Relaxed crystal structures

Ba2NiSbO6 (R-3m), relaxed in r2SCAN+U:
{"group": "R-3m", "cell": {"a": 5.804, "c": 28.944}, "sites": [["Ba", "6c", 0, 0, 0.128], ["Ba", "6c", 0, 0, 0.2909], ["Ni", "3a", 0, 0, 0], ["Ni", "3b", 0, 0, 0.5], ["Sb", "6c", 0, 0, 0.4097], ["O", "18h", 0.1463, 0.8537, 0.4591], ["O", "18h", 0.8349, 0.1651, 0.3755]]}

Ba2NiTaO6 (R-3m), relaxed in r2SCAN+U:
{"group": "R-3m", "cell": {"a": 5.813, "c": 28.619}, "sites": [["Ba", "6c", 0, 0, 0.1314], ["Ba", "6c", 0, 0, 0.2862], ["Ni", "3a", 0, 0, 0], ["Ni", "3b", 0, 0, 0.5], ["Ta", "6c", 0, 0, 0.4077], ["O", "18h", 0.1477, 0.8523, 0.4592], ["O", "18h", 0.8359, 0.1641, 0.375]]}

AgNiO2 (C2/m), relaxed in r2SCAN+U:
{"group": "C2/m", "cell": {"a": 5.101, "b": 8.833, "c": 6.339, "beta": 105.57}, "sites": [["Ag", "2d", 0, 0.5, 0.5], ["Ag", "4h", 0, 0.1682, 0.5], ["Ni", "2a", 0, 0, 0], ["Ni", "4g", 0, 0.3333, 0], ["O", "4i", 0.3987, 0, 0.1626], ["O", "8j", 0.8818, 0.1721, 0.1626]]}

Ba2BiNiO6 (R-3m), relaxed in r2SCAN+U:
{"group": "R-3m", "cell": {"a": 5.87, "c": 29.836}, "sites": [["Ba", "6c", 0, 0, 0.1299], ["Ba", "6c", 0, 0, 0.2928], ["Ni", "3a", 0, 0, 0], ["Ni", "3b", 0, 0, 0.5], ["Bi", "6c", 0, 0, 0.4097], ["O", "18h", 0.1485, 0.8515, 0.4617], ["O", "18h", 0.8294, 0.1706, 0.374]]}

Ba2NiAsO6 (R-3m), relaxed in r2SCAN+U:
{"group": "R-3m", "cell": {"a": 5.68, "c": 27.968}, "sites": [["Ba", "6c", 0, 0, 0.1267], ["Ba", "6c", 0, 0, 0.2893], ["Ni", "3a", 0, 0, 0], ["Ni", "3b", 0, 0, 0.5], ["As", "6c", 0, 0, 0.409], ["O", "18h", 0.1432, 0.8568, 0.4563], ["O", "18h", 0.843, 0.157, 0.3768]]}

Ba2NiRuO6 (C2/m), relaxed in r2SCAN+U:
{"group": "C2/m", "cell": {"a": 9.938, "b": 5.734, "c": 9.998, "beta": 108.85}, "sites": [["Ba", "4i", 0.1271, 0, 0.3848], ["Ba", "4i", 0.2913, 0, 0.8663], ["Ni", "2a", 0, 0, 0], ["Ni", "2d", 0, 0.5, 0.5], ["Ru", "4i", 0.4064, 0, 0.229], ["O", "4i", 0.2071, 0, 0.1335], ["O", "4i", 0.3964, 0, 0.6286], ["O", "8j", 0.0511, 0.2564, 0.8795], ["O", "8j", 0.116, 0.2775, 0.6232]]}

Ba2NiSbO6 (Fm-3m), relaxed in r2SCAN+U:
{"group": "Fm-3m", "cell": {"a": 8.101}, "sites": [["Ba", "8c", 0.25, 0.25, 0.25], ["Ni", "4a", 0, 0, 0], ["Sb", "4b", 0.5, 0.5, 0.5], ["O", "24e", 0.2539, 0, 0]]}
